FeCo4Ga3 (R-3m)

The starting structure is a guess, made by putting other elements into another crystal's structure, and relaxing or resizing it with learned potentials.

How was it computed?
Structure relaxed by PBEsol in the program VASP. Also run on that structure: r2SCAN (GPAW) and MS-B86bl (VASP). Relaxed separately: the machine-learned potential MACE-MPA-0.

Computing times, on virtual CPUs of a shared AMD EPYC server
Method | k-points | One run
PBEsol (VASP) | 12×12×12 | not given
r2SCAN (GPAW) | 12×12×12 | 47 min on 8 CPUs
MS-B86bl (VASP) | 12×12×12 | not given
MACE-MPA-0 | n/a | under 1 s on 1 CPU
PBEsol+DMFT (w2dynamics) | 10×10×10 | not given
One run is the wall time to compute the 8-atom cell from scratch, at fixed geometry with those k-points, plus any analysis of its bands, orbitals and charges, which differs between methods. DMFT's k-points and times are for primitive cells, which can have fewer atoms, and one run covers its bands and all the iterations of its loop.

MS-B86bl is a meta-GGA “made simple”, meant for molecules on metals. The density of states is a broadened average over interpolated bands, and can be 20% or more from the value at the Fermi level itself. The spins were started parallel, and another order may lie lower.

Where are the atoms?
The crystal is trigonal (R-3m). Its primitive cell in extended XYZ format, in Å:
8
Lattice="3.9928 0 0 -1.9964 -3.4578 0 0 2.3052 -6.5558" pbc="T T T"
Fe 0 0 0
Co 1.996 -1.153 -4.103
Co 0 0 -2.453
Co 1.996 1.153 -5.748
Co 0 -2.305 -0.807
Ga 1.996 1.153 -3.278
Ga 1.996 -1.153 -1.595
Ga 0 0 -4.961

What is known of its stability?
At 0 K, MACE-MPA-0 finds no imaginary vibration in a supercell of 32 atoms.

What does the calculation predict?
Property | Method and value
Formation energy (eV/atom) | PBEsol gives −0.280, MACE-MPA-0 gives −0.253
Spin moment per atom (μB) | PBEsol gives 0.65, r2SCAN gives 0.77, MS-B86bl gives 0.73
Volume per atom (Å³) | PBEsol gives 11.31, MACE-MPA-0 gives 11.90
Bulk modulus (GPa) | MACE-MPA-0 gives 189
Density of states at E_F (states/eV per atom) | PBEsol gives 0.46, r2SCAN gives 0.45, MS-B86bl gives 0.47

It has no band gap in PBEsol, and the states at the Fermi level are mainly Co d. Dynamical mean-field theory (PBEsol+DMFT in w2dynamics; U = 7.3 eV and J = 0.88 eV on Co d; U = 6.6 eV and J = 0.82 eV on Fe d) describes the paramagnet at 600 K. Such results depend on U and J. The paramagnet is a bad metal, in which d electrons of Fe scatter too strongly to form quasiparticles, so it has no mass enhancement. It has unscreened d moments of up to 2.6 μB.